Relaxed point defects in CaAl2O4 (P21/c)

Each is one defect in a periodic cell, named by the atoms that it adds and removes. Nearby atoms may have rearranged, and its site needn't be the most stable one. Unless it was free, the lattice is the bulk crystal's, which may come from another functional.

Ca in place of one O atom (Al32Ca17O63, charge -1, atomic moments summing to 0.3 μB), loosely relaxed in r2SCAN:
112
Lattice="7.9356 -8.6038 -0.1322 -7.9356 -8.6038 0.1322 -7.2129 0 -10.1151" pbc="T T T"
O -5.264 -4.952 -9.811
O -4.993 -13.582 -9.747
O -5.632 -8.051 -9.683
O -13.405 -8.06 -9.637
O -3.443 -9.937 -9.506
O -11.263 -10.081 -9.425
O -6.081 -2.186 -9.445
O -6.094 -10.87 -9.292
Al -1.823 -9.416 -9.067
Ca -7.279 -15.41 -9.022
Al -9.657 -9.477 -8.975
Al -12.856 -9.558 -8.89
Al -5.043 -9.542 -8.943
Al -8.93 -12.385 -8.761
Ca -7.378 -6.707 -8.843
Al -9.196 -3.776 -8.758
Al -5.814 -12.477 -8.667
Al -6 -3.775 -8.74
Ca -11.558 -6.599 -8.505
O -7.588 -4.385 -8.405
O -7.42 -13.094 -8.277
Ca -3.736 -6.945 -8.228
O -1.313 -10.801 -8.097
O -2.262 -4.774 -8.104
O -9.086 -10.809 -7.976
O -9.577 -8.001 -8.007
O -1.777 -8.035 -7.996
O -10.144 -4.932 -7.853
O -4.671 -9.067 -7.26
O -12.569 -9.171 -7.194
O -5.578 -15.115 -7.146
O -5.798 -6.505 -7.079
O -5.258 -3.651 -7.143
O -5.111 -12.27 -7.047
O 0.658 -8.738 -6.846
O -7.338 -8.865 -6.599
Ca -3.221 -2.242 -6.646
Ca 0.425 -11.042 -6.457
Ca -3.224 -10.794 -6.497
Al -0.933 -8.116 -6.476
Al 2.265 -8.11 -6.519
Al -8.925 -8.155 -6.361
Al -1.923 -5.202 -6.4
Al -1.851 -13.841 -6.276
Ca -7.428 -11.163 -6.285
Al -5.809 -8.107 -6.319
Al -5.186 -5.118 -6.168
Al -5.041 -13.784 -6.128
O -0.839 -6.471 -5.894
O -3.536 -5.726 -5.917
O -3.431 -14.269 -5.675
O -8.707 -6.543 -5.713
O -1.354 -12.272 -5.601
O -1.778 -9.26 -5.452
O -1.367 -3.751 -5.545
O -9.836 -9.254 -5.348
O 2.547 -7.973 -4.795
O -5.839 -13.495 -4.576
O -5.453 -7.985 -4.619
O -5.901 -4.868 -4.587
O -3.806 -3.011 -4.56
O 1.477 -10.654 -4.384
O -6.333 -10.782 -4.259
O -3.652 -11.546 -4.234
Al -1.976 -12.057 -3.962
Al -2.215 -3.476 -4.011
Ca 0.227 -6.075 -3.865
Al -5.253 -12.044 -3.751
Al -5.364 -3.348 -3.837
Al -1.482 -9.093 -3.745
Al 1.662 -9.033 -3.713
Ca -3.975 -6.425 -3.675
Al -9.536 -9.156 -3.624
Al -6.251 -9.172 -3.609
Ca -3.887 -15.056 -3.54
O 0.062 -8.338 -3.526
Ca -7.668 -6.278 -3.502
O -7.886 -8.654 -3.324
O -1.734 -13.571 -3.167
O -2.14 -4.973 -3.079
O -1.474 -10.678 -2.984
O -1.711 -2.148 -2.993
O 5.31 -8.157 -2.911
O -2.601 -8.106 -2.821
O 2.942 -12.191 -2.266
O 2.29 -9.187 -2.067
O 1.81 -6.388 -2.119
O -5.708 -6.324 -2.066
O -5.025 -12.388 -2.005
O -5.522 -9.229 -1.999
O 0.128 -4.049 -1.845
O 0.364 -12.791 -1.617
Ca -3.497 -10.5 -1.599
Ca 4.319 -10.428 -1.605
Al -1.461 -4.709 -1.457
Al -1.21 -13.652 -1.418
Al 1.991 -13.368 -1.37
Al 1.618 -4.793 -1.431
O -0.472 -15.34 -1.34
Ca 0.129 -10.541 -1.267
Al 5.717 -7.406 -1.256
Ca -0.014 -1.673 -1.326
Al -2.221 -7.662 -1.152
Al -5.407 -7.73 -1.063
Al 2.554 -7.68 -1.078
O -1.195 -6.308 -0.78
O 6.21 -9.044 -0.45
O -3.791 -7.364 -0.482
O -2.006 -12.195 -0.394
O -1.631 -9.154 -0.393
O -2.237 -3.59 -0.368
Ca 4.176 -5.021 -0.346

Ca in place of one O atom (Al32Ca17O63, charge -3, atomic moments summing to 0.3 μB), loosely relaxed in r2SCAN:
112
Lattice="7.9356 -8.6038 -0.1322 -7.9356 -8.6038 0.1322 -7.2129 0 -10.1151" pbc="T T T"
O -4.36 -12.898 -9.995
O -11.422 -9.669 -9.792
O -5.085 -5.032 -9.829
O -5.637 -8.086 -9.665
O -6.086 -10.834 -9.436
O -5.999 -2.291 -9.404
O -3.402 -9.905 -9.287
Al -1.718 -9.425 -9.036
Al -13.177 -9.285 -9.004
Al -9.86 -9.326 -9.044
Al -5.829 -12.532 -8.879
Al -5.07 -9.561 -8.848
Ca -11.62 -6.3 -8.761
Al -9.04 -12.275 -8.662
Ca -7.324 -6.78 -8.651
Ca -3.626 -6.563 -8.691
Al -8.954 -3.805 -8.652
Al -5.758 -3.846 -8.726
Ca -7.65 -14.988 -8.239
O -7.36 -4.396 -8.205
O -1.179 -10.803 -8.066
O -7.478 -12.637 -7.953
O -9.499 -10.711 -8.002
O -1.701 -7.977 -8.038
O -9.776 -7.913 -7.997
O -2.024 -4.989 -8.031
O -9.995 -4.913 -7.825
O -4.719 -0.631 -7.378
O -4.941 -12.399 -7.28
O -5.521 -6.576 -7.158
O -4.852 -3.794 -7.225
O -4.845 -9.306 -7.118
O -5.694 -15.137 -7.019
O -7.393 -8.65 -6.884
Ca -3.254 -10.849 -6.624
O 0.616 -8.86 -6.59
Al 2.238 -8.175 -6.515
Ca -3.3 -2.124 -6.525
Ca 0.529 -11.175 -6.426
Al -0.979 -8.185 -6.427
Al -8.995 -8.102 -6.423
Al -1.894 -13.849 -6.251
Al -5.815 -8.114 -6.298
Al -1.862 -5.236 -6.273
Al -5.077 -13.74 -6.177
Ca -7.565 -10.985 -6.241
Al -4.957 -5.216 -6.2
O -0.71 -6.509 -5.936
O -3.474 -14.277 -5.673
O -8.73 -6.527 -5.723
O -3.397 -5.774 -5.651
O -1.315 -12.36 -5.469
O -1.344 -3.759 -5.46
O -1.948 -9.208 -5.415
O -9.653 -9.274 -5.312
O 2.685 -8.103 -4.798
O -5.96 -4.812 -4.847
O -5.949 -13.419 -4.665
O -5.763 -7.804 -4.595
O -3.776 -11.571 -4.48
O -3.768 -2.99 -4.494
O 1.533 -10.765 -4.424
O -6.421 -10.586 -4.214
Al -2.171 -12.04 -3.966
Al -5.373 -11.937 -3.864
Al -5.334 -3.461 -3.911
Al -2.188 -3.448 -3.923
Al 1.767 -9.177 -3.765
Ca -7.445 -6.175 -3.804
Ca 0.115 -6.206 -3.77
Al -1.484 -9.065 -3.738
Ca -4.074 -14.94 -3.569
Al -9.473 -9.082 -3.56
O 0.176 -8.533 -3.591
Ca -3.999 -6.588 -3.371
Al -6.165 -9.051 -3.28
O -7.924 -8.38 -3.104
O -1.633 -10.659 -2.985
O 5.271 -7.989 -3.033
O -1.627 -2.09 -2.988
O -2.279 -13.424 -2.899
O -2.034 -7.647 -2.888
O -2.126 -4.893 -2.92
O -4.422 -8.983 -2.595
O -5.078 -3.966 -2.297
O -5.025 -12.447 -2.201
O 1.86 -6.504 -2.189
O 0.259 -12.986 -2.049
O 2.263 -9.376 -2.048
O -5.908 -6.549 -1.957
O 0.283 -4.249 -1.857
Ca -3.532 -10.87 -1.518
Al -1.322 -13.427 -1.41
Al 1.848 -4.893 -1.436
Al -1.301 -4.804 -1.376
Al 1.85 -13.542 -1.273
Ca 0.056 -10.595 -1.306
Al 5.402 -7.738 -1.318
Ca -0.089 -2.039 -1.208
Ca 3.963 -11.2 -1.067
Al 2.296 -7.862 -1.143
Al -2.029 -7.605 -1.147
Al -4.969 -8.278 -1.01
Ca -7.563 -7.573 -0.773
O -1.526 -14.997 -0.679
O 3.878 -7.322 -0.678
O -3.618 -7.125 -0.664
O 6.115 -9.156 -0.551
O -0.987 -6.325 -0.59
O -1.596 -9.125 -0.356
O -1.894 -12.167 -0.304
O -1.945 -3.617 -0.266

Ca in place of one Al atom (Al31Ca17O64, charge -1), loosely relaxed in r2SCAN:
112
Lattice="7.9356 -8.6038 -0.1322 -7.9356 -8.6038 0.1322 -7.2129 0 -10.1151" pbc="T T T"
O -5.051 -13.594 -9.795
O -5.143 -4.956 -9.798
O -3.507 -9.734 -9.656
O -13.429 -8.045 -9.586
O -11.285 -9.987 -9.391
O -5.791 -8.055 -9.398
O -6.073 -2.181 -9.359
O -6.068 -10.863 -9.347
Al -1.877 -9.371 -9.107
Al -9.666 -9.458 -8.946
Ca -7.301 -15.42 -8.791
Al -12.872 -9.54 -8.815
Al -5.066 -9.521 -8.841
Al -5.866 -12.473 -8.73
Al -9.048 -12.405 -8.742
Ca -7.396 -6.704 -8.695
Ca -3.665 -6.464 -8.699
Al -9.17 -3.783 -8.744
Al -5.908 -3.807 -8.738
Ca -11.562 -6.568 -8.543
O -7.472 -13.087 -8.359
O -7.543 -4.307 -8.318
O -1.428 -10.784 -8.141
O -1.74 -7.936 -8.104
O -9.122 -10.81 -7.965
O -9.599 -7.984 -7.982
O -2.205 -4.821 -7.969
O -10.131 -4.93 -7.84
O -5.095 -12.292 -7.152
O -5.576 -15.12 -7.145
O -4.675 -9.256 -7.139
O -12.56 -9.176 -7.125
O -5.637 -6.503 -7.086
O -5.14 -3.684 -7.146
O 0.644 -8.71 -6.939
Ca 0.422 -11.089 -6.593
O -7.306 -8.776 -6.622
Ca -3.21 -2.257 -6.581
Ca -3.216 -10.836 -6.501
Al -0.966 -8.115 -6.535
Al 2.246 -8.111 -6.503
Al -1.889 -13.849 -6.267
Ca -7.411 -11.112 -6.307
Al -8.914 -8.151 -6.35
Al -5.713 -8.099 -6.322
Al -1.876 -5.218 -6.286
Al -5.063 -13.748 -6.167
Al -5.073 -5.139 -6.149
O -0.768 -6.503 -5.898
O -3.469 -14.268 -5.657
O -8.722 -6.527 -5.723
O -3.456 -5.647 -5.683
O -1.329 -12.338 -5.527
O -1.746 -9.257 -5.465
O -1.304 -3.726 -5.502
O -9.785 -9.243 -5.301
O 2.463 -7.987 -4.771
O -5.942 -13.367 -4.7
O 1.472 -10.771 -4.642
O -5.488 -7.884 -4.59
O -5.896 -4.88 -4.622
O -3.717 -11.562 -4.393
O -3.741 -2.954 -4.447
O -6.407 -10.649 -4.281
Al -2.094 -12.068 -3.957
Al -2.129 -3.46 -3.962
Ca 0.288 -6.136 -3.875
Al -5.345 -3.364 -3.863
Al -5.328 -11.939 -3.84
Al 1.638 -9.233 -3.83
Al -1.503 -9.103 -3.739
Ca -7.622 -6.173 -3.695
Al -9.515 -9.113 -3.576
Al -6.278 -9.064 -3.572
Ca -3.992 -14.953 -3.501
Ca -3.995 -6.299 -3.511
O 0.101 -8.491 -3.384
O -7.906 -8.498 -3.214
O -1.981 -13.552 -3.017
O -1.585 -10.701 -2.974
O -1.986 -4.948 -3.024
O 5.312 -8.055 -2.914
O -2.553 -8.021 -2.85
O -1.644 -2.106 -2.946
O 1.961 -6.153 -2.4
O 2.302 -9.788 -2.311
O -4.891 -3.922 -2.232
O -5.037 -12.201 -2.128
O -5.551 -9.257 -1.964
O -5.971 -6.452 -2.027
O 0.366 -12.745 -1.796
Ca 4.305 -10.74 -1.595
O 0.253 -4.044 -1.643
Al 1.923 -13.456 -1.41
Al -1.23 -13.393 -1.417
Ca -3.543 -10.654 -1.445
Al -1.32 -4.76 -1.391
Al 1.859 -4.727 -1.417
Ca 0.115 -10.468 -1.293
Al 5.758 -7.593 -1.256
Ca 0.088 -1.764 -1.297
Ca 2.446 -7.888 -1.185
Al -2.223 -7.662 -1.155
Al -5.431 -7.778 -1.025
O -0.926 -15.006 -0.813
O -1.143 -6.367 -0.715
O -3.82 -7.255 -0.571
O 4.321 -6.902 -0.62
O 6.269 -9.111 -0.463
O -2.031 -12.241 -0.362
O -1.685 -9.168 -0.389
O -2.221 -3.678 -0.345

Al in place of one O atom (Al33Ca16O63, charge +1), loosely relaxed in r2SCAN:
112
Lattice="7.9356 -8.6038 -0.1322 -7.9356 -8.6038 0.1322 -7.2129 0 -10.1151" pbc="T T T"
Al -2.984 -5.03 -10.086
O -4.772 -4.603 -9.856
O -5.032 -13.532 -9.744
O -5.358 -8.01 -9.676
O -13.46 -7.987 -9.609
O -11.341 -9.973 -9.462
O -6.131 -2.127 -9.375
O -6.125 -10.781 -9.332
O -3.362 -10.172 -9.291
Al -1.713 -9.557 -9.065
Al -9.743 -9.438 -8.981
Al -4.961 -9.566 -8.908
Al -12.913 -9.489 -8.852
Ca -7.373 -6.875 -8.86
Ca -7.307 -15.404 -8.808
Al -9.009 -3.861 -8.82
Al -5.884 -3.738 -8.772
Al -5.866 -12.403 -8.712
Al -9.007 -12.331 -8.681
O -7.406 -4.57 -8.674
Ca -11.548 -6.511 -8.559
O -7.476 -13.022 -8.317
Ca -3.706 -7.019 -8.159
O -1.086 -10.897 -8.125
O -1.654 -8.069 -8.108
O -2.263 -4.881 -8.146
O -9.204 -10.772 -7.955
O -9.621 -7.966 -8.027
O -10.034 -4.918 -7.884
O -5.586 -15.076 -7.157
O -12.556 -9.127 -7.162
O -4.65 -9.062 -7.218
O -5.147 -12.219 -7.104
O -5.781 -6.51 -7.118
O -5.268 -3.633 -7.118
O 0.699 -8.696 -6.867
O -7.351 -8.82 -6.715
Ca -3.169 -10.849 -6.641
Al -0.907 -8.134 -6.505
Al 2.288 -8.057 -6.497
Ca -3.269 -2.177 -6.542
Ca 0.486 -11.009 -6.417
Al -8.948 -8.153 -6.394
Al -1.936 -5.23 -6.368
Al -1.831 -13.839 -6.308
Ca -7.461 -11.1 -6.291
Al -5.823 -8.097 -6.32
Al -5.048 -13.722 -6.182
Al -5.186 -5.131 -6.194
O -0.816 -6.486 -5.929
O -3.543 -5.76 -5.913
O -3.435 -14.229 -5.737
O -8.709 -6.551 -5.741
O -1.399 -3.738 -5.593
O -1.255 -12.349 -5.538
O -1.739 -9.296 -5.502
O -9.795 -9.247 -5.326
O 2.505 -7.914 -4.762
O -5.867 -13.439 -4.642
O -5.556 -7.876 -4.61
O -5.909 -4.872 -4.613
O -3.667 -11.529 -4.46
O -3.78 -3.052 -4.488
O 1.511 -10.658 -4.393
O -6.378 -10.668 -4.315
Al -2.054 -12.06 -3.992
Al -2.159 -3.479 -3.998
Al -5.267 -11.94 -3.908
Ca 0.317 -6.135 -3.85
Al -1.518 -9.127 -3.773
Al -5.363 -3.368 -3.838
Al 1.665 -9.047 -3.711
Ca -7.669 -6.227 -3.71
Ca -3.94 -14.944 -3.589
Al -9.527 -9.101 -3.594
Al -6.295 -9.09 -3.582
Ca -4.012 -6.376 -3.602
O 0.044 -8.404 -3.471
O -7.908 -8.538 -3.233
O -1.931 -13.55 -3.056
O -2.019 -4.984 -3.084
O -1.55 -10.711 -2.975
O -1.686 -2.118 -2.997
O -2.644 -8.124 -2.876
O -2.581 -16.578 -2.848
O 2.852 -12.293 -2.269
O -4.974 -12.264 -2.206
O 2.248 -9.296 -2.062
O 2.115 -6.432 -2.096
O -5.553 -9.214 -1.988
O -5.997 -6.36 -2.017
O 0.323 -4.225 -1.805
Ca -3.603 -10.506 -1.574
O 0.226 -12.746 -1.499
Ca 4.301 -10.661 -1.498
Al -1.3 -4.816 -1.458
Al 1.938 -4.788 -1.478
Al -1.349 -13.487 -1.394
Ca 0.184 -10.394 -1.351
Al 1.855 -13.387 -1.344
Ca 0.01 -1.842 -1.324
Al -2.259 -7.693 -1.205
Al 5.422 -7.734 -1.199
Al 2.758 -7.831 -1.124
Al -5.465 -7.725 -1.046
O -1.134 -6.433 -0.819
O -1.259 -15.087 -0.69
O -3.834 -7.251 -0.6
O 6.213 -9.23 -0.511
O -1.687 -9.181 -0.397
O -2.11 -3.657 -0.423
O -2.331 -12.395 -0.27

Al in place of one O atom (Al33Ca16O63, charge +3), loosely relaxed in r2SCAN:
112
Lattice="7.9356 -8.6038 -0.1322 -7.9356 -8.6038 0.1322 -7.2129 0 -10.1151" pbc="T T T"
O -13.922 -8.219 -9.868
O -5.32 -7.981 -9.774
O -5.005 -5.017 -9.783
O -5.303 -13.593 -9.663
O -11.619 -9.335 -9.727
O -3.206 -9.894 -9.611
O -5.908 -10.754 -9.521
O -6.044 -2.342 -9.42
Al -1.58 -9.397 -9.134
Al -4.824 -9.499 -9.009
Al -9.995 -9.284 -8.958
Al -13.158 -9.505 -8.852
Ca -7.225 -6.826 -8.843
Al -8.962 -3.774 -8.763
Al -9.284 -12.288 -8.718
Al -5.945 -12.28 -8.693
Al -5.819 -3.914 -8.692
Ca -3.672 -6.616 -8.572
Ca -11.6 -6.338 -8.479
Ca -7.766 -14.928 -8.259
O -7.43 -4.506 -8.336
O -7.613 -12.589 -8.215
O -1.082 -10.766 -8.167
O -1.652 -7.956 -8.12
O -2.178 -13.361 -8.033
O -9.765 -10.749 -8.017
O -2.047 -5.063 -8.008
O -9.829 -7.895 -7.914
O -4.635 -9.125 -7.29
O -12.691 -9.12 -7.22
O -5.596 -6.503 -7.16
O -5.764 -15.053 -7.119
O -5.144 -12.199 -7.129
O -5.078 -3.678 -7.096
O -7.356 -8.689 -6.937
O 0.6 -8.79 -6.791
Ca -3.215 -10.821 -6.605
Al -1.001 -8.169 -6.47
Al 2.16 -8.064 -6.51
Al -1.896 -13.797 -6.35
Ca 0.474 -11.109 -6.408
Al -8.928 -8.08 -6.41
Al -5.774 -8.103 -6.408
Ca -7.679 -10.98 -6.262
Ca -3.385 -2.087 -6.349
Al -5.131 -13.679 -6.191
Al -1.915 -5.245 -6.246
Al -5.073 -5.17 -6.148
O -3.511 -14.289 -5.888
O -0.728 -6.501 -5.937
O -8.754 -6.484 -5.736
O -3.479 -5.718 -5.656
O -1.336 -12.341 -5.506
O -1.455 -3.709 -5.506
O -1.849 -9.256 -5.424
O -9.491 -9.262 -5.221
O 2.495 -8.006 -4.793
O -5.792 -7.859 -4.654
O -5.896 -13.448 -4.625
O -5.934 -4.891 -4.643
O -3.795 -11.536 -4.462
O 1.448 -10.768 -4.319
O -3.821 -2.946 -4.257
O -6.552 -10.662 -4.217
Al -2.183 -12.035 -3.99
Al -2.197 -3.513 -3.919
Al -5.384 -11.935 -3.843
Ca 0.358 -6.19 -3.792
Ca -7.723 -5.971 -3.828
Al -5.41 -3.46 -3.759
Ca -3.976 -14.986 -3.737
Al -1.538 -9.111 -3.709
Al 1.683 -9.14 -3.721
Al -9.463 -9.164 -3.47
Al -6.298 -9.081 -3.523
Ca -4.02 -6.395 -3.483
O 0.078 -8.512 -3.343
O -2.098 -13.544 -3.063
O -2.094 -5.003 -2.994
O -2.575 -16.597 -2.858
O -1.652 -10.716 -2.949
O -1.675 -2.165 -2.907
O -2.573 -8.022 -2.822
O -7.89 -8.602 -2.688
O 2.2 -6.457 -2.2
O -5.061 -12.267 -2.14
O 2.436 -9.341 -2.119
O -5.286 -9.205 -2.126
O -5.06 -4.079 -2.129
O 0.338 -4.416 -1.88
O 0.219 -12.784 -1.754
O -6.432 -6.672 -1.706
Ca 4.229 -10.931 -1.553
Al -1.402 -13.351 -1.459
Ca -3.566 -10.686 -1.499
Al -1.289 -4.89 -1.427
Al 1.977 -4.886 -1.406
Al 1.72 -13.561 -1.275
Ca 0.085 -10.382 -1.329
Al 5.335 -7.642 -1.257
Ca 0.021 -2.22 -1.317
Al 2.702 -7.829 -1.22
Al -2.289 -7.632 -1.138
Al -7.87 -7.712 -1.033
O -1.186 -15.049 -0.853
Al -5.233 -8.012 -0.864
O -3.873 -6.943 -0.671
O -1.123 -6.44 -0.684
O 6.519 -8.919 -0.559
O -1.91 -3.591 -0.399
O -2.241 -12.319 -0.339
O -1.823 -9.143 -0.318

Al in place of one O atom (Al33Ca16O63, charge +5), loosely relaxed in r2SCAN:
112
Lattice="7.9356 -8.6038 -0.1322 -7.9356 -8.6038 0.1322 -7.2129 0 -10.1151" pbc="T T T"
O -5.769 -8.021 -9.871
O -4.722 -4.631 -9.823
O -5.088 -13.623 -9.716
O -11.346 -10.342 -9.664
O -3.312 -9.441 -9.678
O -13.389 -8.048 -9.626
O -5.871 -10.846 -9.423
O -6.012 -2.269 -9.439
Al -9.722 -9.598 -9.054
Al -4.958 -9.421 -9.062
Al -1.647 -9.381 -9.132
Al -12.888 -9.566 -8.91
Ca -7.212 -15.369 -8.801
Al -9.099 -3.819 -8.787
Al -5.832 -12.421 -8.665
Ca -7.523 -6.831 -8.673
Al -5.898 -3.817 -8.654
Al -9.104 -12.55 -8.62
Ca -11.548 -6.549 -8.573
O -7.473 -4.495 -8.561
O -7.474 -13.03 -8.396
Ca -3.606 -6.843 -8.422
O -1.344 -10.828 -8.152
O -9.7 -8.116 -8.095
O -1.54 -7.937 -8.127
O -9.297 -10.923 -7.988
O -10.054 -4.971 -7.881
O -2.243 -5.022 -7.929
O -12.398 -9.163 -7.278
O -4.618 -8.99 -7.344
O -5.697 -6.475 -7.178
O -5.519 -15.07 -7.115
O -5.158 -3.665 -7.086
O -5.183 -12.204 -7.015
O 0.812 -8.725 -6.999
O -7.347 -8.801 -6.859
Al -0.766 -8.109 -6.559
Al 2.402 -8.112 -6.593
Ca -3.225 -10.725 -6.512
Al -8.966 -8.215 -6.471
Ca -3.254 -2.286 -6.489
Ca 0.337 -10.991 -6.397
Al -5.819 -8.079 -6.406
Al -1.885 -13.857 -6.297
Ca -7.552 -11.098 -6.246
Al -1.921 -5.338 -6.225
Al -5.106 -5.163 -6.152
Al -5.05 -13.708 -6.092
O -8.763 -6.606 -5.801
O -0.734 -6.545 -5.799
O -3.525 -5.811 -5.706
O -3.445 -14.19 -5.619
O -1.343 -12.366 -5.498
O -1.404 -9.317 -5.455
O -1.366 -3.842 -5.449
O -9.636 -9.372 -5.342
O 2.637 -8.04 -4.854
O -5.825 -7.883 -4.642
O -5.897 -4.864 -4.611
O -5.786 -13.4 -4.474
O 1.43 -10.69 -4.402
O -3.798 -2.971 -4.365
O -3.713 -11.326 -4.19
O -6.553 -10.688 -4.085
Al -2.088 -12.054 -3.938
Ca 0.24 -5.908 -3.871
Al -2.215 -3.571 -3.92
Al 1.829 -9.131 -3.787
Ca -7.601 -6.114 -3.843
Al -5.403 -3.372 -3.806
Al -5.312 -11.878 -3.726
Al -1.206 -9.081 -3.734
Ca -3.917 -15.11 -3.579
Al -9.609 -9.284 -3.623
Ca -4.022 -6.463 -3.551
Al -6.479 -9.04 -3.505
O 0.315 -8.305 -3.077
O -2.137 -13.535 -2.978
O -1.385 -10.7 -3.027
O -2.106 -5.067 -2.996
O -1.633 -2.233 -2.955
O -8.115 -8.489 -2.852
O 5.24 -8.251 -2.881
O -2.442 -8.126 -2.906
O 2.695 -12.206 -2.206
Ca -3.466 -10.055 -2.101
O 2.395 -9.287 -2.121
O 2.171 -6.383 -2.1
O -5.544 -9.136 -2.041
O -6.022 -6.351 -2.028
O -4.967 -12.139 -1.855
O 0.289 -4.321 -1.837
Al -1.424 -16.584 -1.555
Ca 4.29 -10.59 -1.569
O 0.126 -12.832 -1.496
Al 1.561 -7.886 -1.493
Al -1.468 -13.495 -1.363
Al -1.357 -4.871 -1.406
Al 1.856 -4.852 -1.393
Al 1.789 -13.401 -1.309
Ca 0.268 -10.616 -1.348
Ca 0.067 -2.073 -1.328
Al -2.152 -7.709 -1.183
Al -5.454 -7.687 -1.057
O -1.012 -6.478 -0.772
O -1.254 -15.097 -0.732
O -3.779 -7.335 -0.674
O -1.71 -9.287 -0.476
O 6.517 -9.244 -0.498
O -2.121 -3.67 -0.403
O -2.542 -12.534 -0.224
Al -4.241 -12.024 -0.161

Al in place of one O atom (Al33Ca16O63, charge -1), loosely relaxed in r2SCAN:
112
Lattice="7.9356 -8.6038 -0.1322 -7.9356 -8.6038 0.1322 -7.2129 0 -10.1151" pbc="T T T"
O -5.089 -13.587 -9.771
O -6.024 -4.97 -9.818
O -3.459 -9.818 -9.67
O -5.633 -8.058 -9.736
O -13.436 -8.043 -9.591
O -11.338 -10.035 -9.401
O -6.074 -10.847 -9.319
O -6.133 -2.169 -9.331
Al -1.851 -9.378 -9.124
Al -9.725 -9.499 -8.959
Al -5.028 -9.516 -8.963
Ca -7.305 -6.66 -8.859
Ca -7.256 -15.376 -8.806
Al -12.906 -9.541 -8.814
Al -9.007 -12.443 -8.732
Al -5.837 -12.447 -8.676
Al -9.085 -3.716 -8.667
Al -6.049 -3.75 -8.601
Ca -11.556 -6.582 -8.542
O -7.426 -13.032 -8.221
Ca -3.684 -6.706 -8.244
O -1.468 -10.736 -8.088
O -1.698 -7.95 -8.102
O -9.203 -10.856 -7.959
O -9.649 -8.021 -8.005
O -10.089 -4.955 -7.955
O -2.076 -4.978 -7.986
O -7.583 -4.114 -7.844
O -4.604 -9.059 -7.295
O -4.976 -3.729 -7.208
O -5.576 -15.099 -7.143
O -5.043 -12.256 -7.104
O -12.568 -9.17 -7.119
O -5.725 -6.482 -7.081
O 0.662 -8.692 -6.938
O -7.29 -8.808 -6.771
Ca -3.21 -2.242 -6.587
Ca -3.268 -10.773 -6.451
Al -0.933 -8.115 -6.519
Al 2.251 -8.088 -6.504
Al -1.83 -13.839 -6.366
Ca 0.29 -10.967 -6.37
Al -8.879 -8.145 -6.423
Al -5.756 -8.099 -6.366
Ca -7.534 -11.112 -6.313
Al -1.854 -5.27 -6.271
Al -5.014 -13.747 -6.165
Al -5.094 -5.123 -6.155
O -3.409 -14.311 -5.775
O -8.68 -6.529 -5.777
O -0.774 -6.545 -5.785
O -3.478 -5.756 -5.79
O -1.439 -12.276 -5.617
O -1.671 -9.295 -5.452
O -1.353 -3.789 -5.465
O -9.652 -9.321 -5.377
O 2.436 -7.914 -4.771
O -5.452 -7.964 -4.657
O -5.827 -13.468 -4.631
O -5.859 -4.83 -4.608
O -6.408 -10.672 -4.359
O 1.503 -10.656 -4.378
O -3.76 -2.902 -4.433
O -3.747 -11.605 -4.262
Al -2.082 -12.1 -3.99
Al -2.187 -3.507 -3.939
Al -5.395 -11.972 -3.793
Ca 0.448 -6.193 -3.836
Al -5.337 -3.338 -3.808
Al -9.399 -9.193 -3.653
Al -1.467 -9.129 -3.709
Al 1.705 -9.07 -3.659
Ca -7.625 -6.146 -3.673
Ca -3.839 -15.067 -3.643
Al -6.249 -9.107 -3.596
Ca -4 -6.449 -3.585
O -7.849 -8.487 -3.279
O 0.099 -8.459 -3.314
O -1.772 -13.638 -3.237
O -1.565 -10.743 -2.998
O 5.365 -8.193 -3.035
O -1.564 -2.168 -2.993
O -2.579 -8.09 -2.858
O -2.338 -4.928 -2.928
O 2.905 -12.253 -2.233
O 0.184 -4.465 -2.178
O 2.509 -9.195 -2.103
O -5.873 -6.405 -2.052
O 2.229 -6.393 -2.121
O -5.357 -12.11 -2.048
O -5.51 -9.246 -2.004
O 0.311 -12.875 -1.834
Ca 4.385 -10.583 -1.653
Al -1.335 -13.535 -1.477
Al -1.36 -4.864 -1.459
Al 1.901 -13.424 -1.395
Ca -3.614 -10.776 -1.434
Al 5.743 -7.625 -1.393
Al 1.729 -4.831 -1.362
Ca 0.025 -2.004 -1.271
Ca -0.017 -10.636 -1.225
Al -2.275 -7.74 -1.158
Al -5.447 -7.78 -1.039
Al 2.648 -7.781 -1.024
O -0.852 -15.136 -0.815
Al 4.14 -5.731 -0.806
O -1.225 -6.433 -0.729
O 6.217 -9.155 -0.535
O -3.839 -7.314 -0.54
O -1.784 -12.177 -0.356
O -1.723 -9.234 -0.391
O -1.811 -3.591 -0.313
